Relaxed structures: I-4 Ni3P(110) on F-43m ScPdSb(110)

2 cells of Ni3P(110) on 2 of ScPdSb(110), with [001] along [1-10]; the film is strained by +3.6% and +1.2% in the plane and −2.1% along its normal. The learned potential PET-MAD placed the film on the substrate, for up to three pairs of terminations. DFT then relaxed up to 6 Å on each side of the interface, with the rest of the substrate held and the rest of the film rigid, and the same atoms of each slab alone.

The interface (48 Ni, 16 P, 20 Pd, 20 Sb and 20 Sc atoms), relaxed in r2SCAN+rVV10:
124
Lattice="4.4745 0 0 0 12.6558 0 0 0 46.08" pbc="T T F"
Sb 2.245 6.231 6.609
Sb 2.245 12.559 6.609
Pd 0.005 1.503 6.875
Sc 2.242 3.106 6.894
Pd 0.005 7.831 6.875
Sc 2.242 9.434 6.894
Sb 0.001 3.171 8.995
Pd 2.237 4.744 9.031
Sc 0.003 6.318 8.968
Sb 0.001 9.499 8.995
Pd 2.237 11.072 9.031
Sc 0.003 12.646 8.968
Sb 2.237 0 11.236
Pd 0 1.582 11.236
Sc 2.237 3.164 11.236
Sb 2.237 6.328 11.236
Pd 0 7.91 11.236
Sc 2.237 9.492 11.236
Sc 0 0 13.473
Sb 0 3.164 13.473
Pd 2.237 4.746 13.473
Sc 0 6.328 13.473
Sb 0 9.492 13.473
Pd 2.237 11.074 13.473
Sb 2.237 0 15.711
Pd 0 1.582 15.711
Sc 2.237 3.164 15.711
Sb 2.237 6.328 15.711
Pd 0 7.91 15.711
Sc 2.237 9.492 15.711
Sc 0 0 17.948
Sb 0 3.164 17.948
Pd 2.237 4.746 17.948
Sc 0 6.328 17.948
Sb 0 9.492 17.948
Pd 2.237 11.074 17.948
Sb 2.237 0 20.185
Pd 0 1.582 20.185
Sc 2.237 3.164 20.185
Sb 2.237 6.328 20.185
Pd 0 7.91 20.185
Sc 2.237 9.492 20.185
Sb 0.016 3.176 22.407
Pd 2.248 4.75 22.421
Sc 0.005 6.315 22.418
Sb 4.442 9.494 22.405
Pd 2.211 11.08 22.41
Sc 4.457 12.653 22.42
Pd 0.004 1.575 24.585
Pd 4.45 7.868 24.588
Sc 2.134 9.502 24.632
Sb 2.195 0.004 24.668
Sc 2.304 3.154 24.65
Sb 2.259 6.299 24.695
Sb 4.204 9.54 26.729
Sb 0.238 3.067 26.9
Pd 2.521 4.726 26.881
Pd 1.917 11.126 26.887
Sc 4.217 0.139 26.97
Sc 0.187 6.456 26.976
Ni 2.175 2.219 28.614
Ni 0.923 4.635 28.915
Ni 4.417 8.506 28.995
Ni 3.477 10.951 28.964
Ni 3.113 6.227 29.154
Ni 1.083 12.541 29.163
P 3.146 4.042 29.331
P 1.218 10.313 29.259
P 3.231 0.447 29.555
P 0.945 6.726 29.66
Ni 4.446 2.286 29.793
Ni 2.245 8.552 30.056
Ni 4.289 4.971 30.989
Ni 2.18 11.269 30.996
Ni 1.961 3.665 31.112
Ni 4.341 9.991 31.087
Ni 2.095 1.252 31.298
Ni 4.358 0.024 31.437
Ni 4.295 7.567 31.384
Ni 2.076 6.317 31.532
Ni 4.373 2.65 32.293
Ni 2.175 9.016 32.419
P 3.122 4.559 32.715
P 0.945 10.917 32.698
P 3.317 0.959 33.183
P 1.075 7.298 33.239
Ni 0.869 4.935 33.26
Ni 3.194 11.308 33.255
Ni 1.126 0.38 33.582
Ni 2.096 2.772 33.573
Ni 3.37 6.711 33.604
Ni 4.355 9.129 33.589
Ni 3.352 4.584 34.902
Ni 1.114 10.912 34.902
Ni 4.323 2.152 34.97
Ni 2.085 8.48 34.97
P 1.064 3.981 35.294
Ni 0.901 6.301 35.276
P 3.301 10.309 35.294
Ni 3.139 12.629 35.276
P 0.882 0.354 35.813
P 3.119 6.682 35.813
Ni 2.135 2.257 36.133
Ni 4.372 8.585 36.133
Ni 2.064 4.902 37.042
Ni 4.301 11.23 37.042
Ni 4.319 3.692 37.167
Ni 2.082 10.02 37.167
Ni 4.27 1.242 37.431
Ni 2.033 7.57 37.431
Ni 4.306 6.314 37.514
Ni 2.069 12.642 37.514
Ni 2.227 2.538 38.548
Ni 4.465 8.866 38.548
P 1.038 4.383 38.991
P 3.276 10.711 38.991
Ni 3.257 4.926 39.264
Ni 1.02 11.254 39.264
P 1.087 0.801 39.357
P 3.324 7.129 39.357
Ni 3.369 0.172 39.503
Ni 4.396 2.606 39.463
Ni 1.131 6.5 39.503
Ni 2.159 8.934 39.463

The strained slab of I-4 Ni3P(110) alone (48 Ni and 16 P atoms), relaxed in r2SCAN+rVV10:
64
Lattice="4.4745 0 0 0 12.6558 0 0 0 24" pbc="T T F"
Ni 2.147 2.331 6.804
Ni 1.11 4.782 6.765
Ni 4.384 8.659 6.804
Ni 3.346 11.11 6.764
P 3.311 4.132 6.898
P 1.073 10.46 6.897
Ni 1.014 0 6.998
Ni 3.252 6.328 6.998
P 3.276 0.568 7.253
P 1.04 6.896 7.252
Ni 4.463 2.406 7.694
Ni 2.226 8.735 7.693
Ni 4.297 4.964 8.744
Ni 2.059 11.292 8.744
Ni 2.023 3.718 8.835
Ni 4.26 10.046 8.834
Ni 2.064 1.263 9.083
Ni 4.302 7.592 9.083
Ni 4.292 0.029 9.195
Ni 2.055 6.357 9.195
Ni 4.388 2.66 10.115
Ni 2.151 8.988 10.115
P 3.144 4.556 10.453
P 0.907 10.884 10.452
P 3.299 0.951 10.939
P 1.062 7.279 10.939
Ni 0.916 4.955 10.982
Ni 3.152 11.283 10.982
Ni 1.114 0.37 11.318
Ni 2.097 2.779 11.33
Ni 3.352 6.698 11.318
Ni 4.335 9.107 11.33
Ni 3.353 4.579 12.634
Ni 1.115 10.907 12.634
Ni 4.324 2.147 12.703
Ni 2.086 8.475 12.703
P 1.065 3.976 13.027
Ni 0.902 6.296 13.009
P 3.302 10.304 13.027
Ni 3.14 12.624 13.009
P 0.883 0.349 13.546
P 3.12 6.677 13.546
Ni 2.135 2.252 13.865
Ni 4.373 8.58 13.865
Ni 2.065 4.897 14.774
Ni 4.302 11.225 14.774
Ni 4.32 3.687 14.899
Ni 2.083 10.015 14.899
Ni 4.271 1.237 15.163
Ni 4.307 6.309 15.246
Ni 2.034 7.565 15.163
Ni 2.07 12.637 15.246
Ni 2.228 2.533 16.28
Ni 4.466 8.861 16.28
P 1.039 4.378 16.724
P 3.277 10.706 16.724
Ni 3.258 4.921 16.996
Ni 1.021 11.249 16.996
P 1.088 0.796 17.09
P 3.325 7.124 17.09
Ni 3.37 0.167 17.236
Ni 4.397 2.601 17.195
Ni 1.132 6.495 17.236
Ni 2.16 8.929 17.195
